Relaxed crystal structures

K2Pt2B (Fd-3m), relaxed in PBEsol:
{"group": "Fd-3m", "origin": 2, "cell": {"a": 9.496}, "sites": [["K", "16d", 0.5, 0.5, 0.5], ["Pt", "16c", 0, 0, 0], ["B", "8a", 0.125, 0.125, 0.125]]}

Li5Pt3B (P-62m), relaxed in r2SCAN:
{"group": "P-62m", "cell": {"a": 6.838, "c": 2.785}, "sites": [["Li", "3f", 0.6251, 0, 0], ["Li", "2d", "1/3", "2/3", 0.5], ["Pt", "3g", 0.2523, 0, 0.5], ["B", "1a", 0, 0, 0]]}

Na5Pt3B (P-62m), relaxed in r2SCAN:
{"group": "P-62m", "cell": {"a": 7.738, "c": 2.933}, "sites": [["Na", "3f", 0.6293, 0, 0], ["Na", "2d", "1/3", "2/3", 0.5], ["Pt", "3g", 0.2205, 0, 0.5], ["B", "1a", 0, 0, 0]]}

K2Pt2B (I4cm), relaxed in r2SCAN:
{"group": "I4cm", "cell": {"a": 5.534, "c": 19.85}, "sites": [["K", "4a", 0, 0, 0], ["K", "4b", 0.5, 0, 0.2221], ["Pt", "8c", 0.169, 0.669, 0.3636], ["B", "4a", 0, 0, 0.356]]}

Li2Pt2B (P4/mbm), relaxed in PBEsol:
{"group": "P4/mbm", "cell": {"a": 5.558, "c": 4.35}, "sites": [["Li", "4h", 0.338, 0.838, 0.5], ["Pt", "4g", 0.1652, 0.6652, 0], ["B", "2a", 0, 0, 0]]}

BaPt2B (P4/mbm), relaxed in PBEsol:
{"group": "P4/mbm", "cell": {"a": 5.518, "c": 5.736}, "sites": [["Ba", "2b", 0, 0, 0.5], ["Pt", "4g", 0.1664, 0.6664, 0], ["B", "2a", 0, 0, 0]]}

Na3Pt2B (P4/mbm), relaxed in r2SCAN:
{"group": "P4/mbm", "cell": {"a": 5.525, "c": 10.413}, "sites": [["Na", "4f", 0, 0.5, 0.2368], ["Na", "2b", 0, 0, 0.5], ["Pt", "4g", 0.1724, 0.6724, 0], ["B", "2a", 0, 0, 0]]}
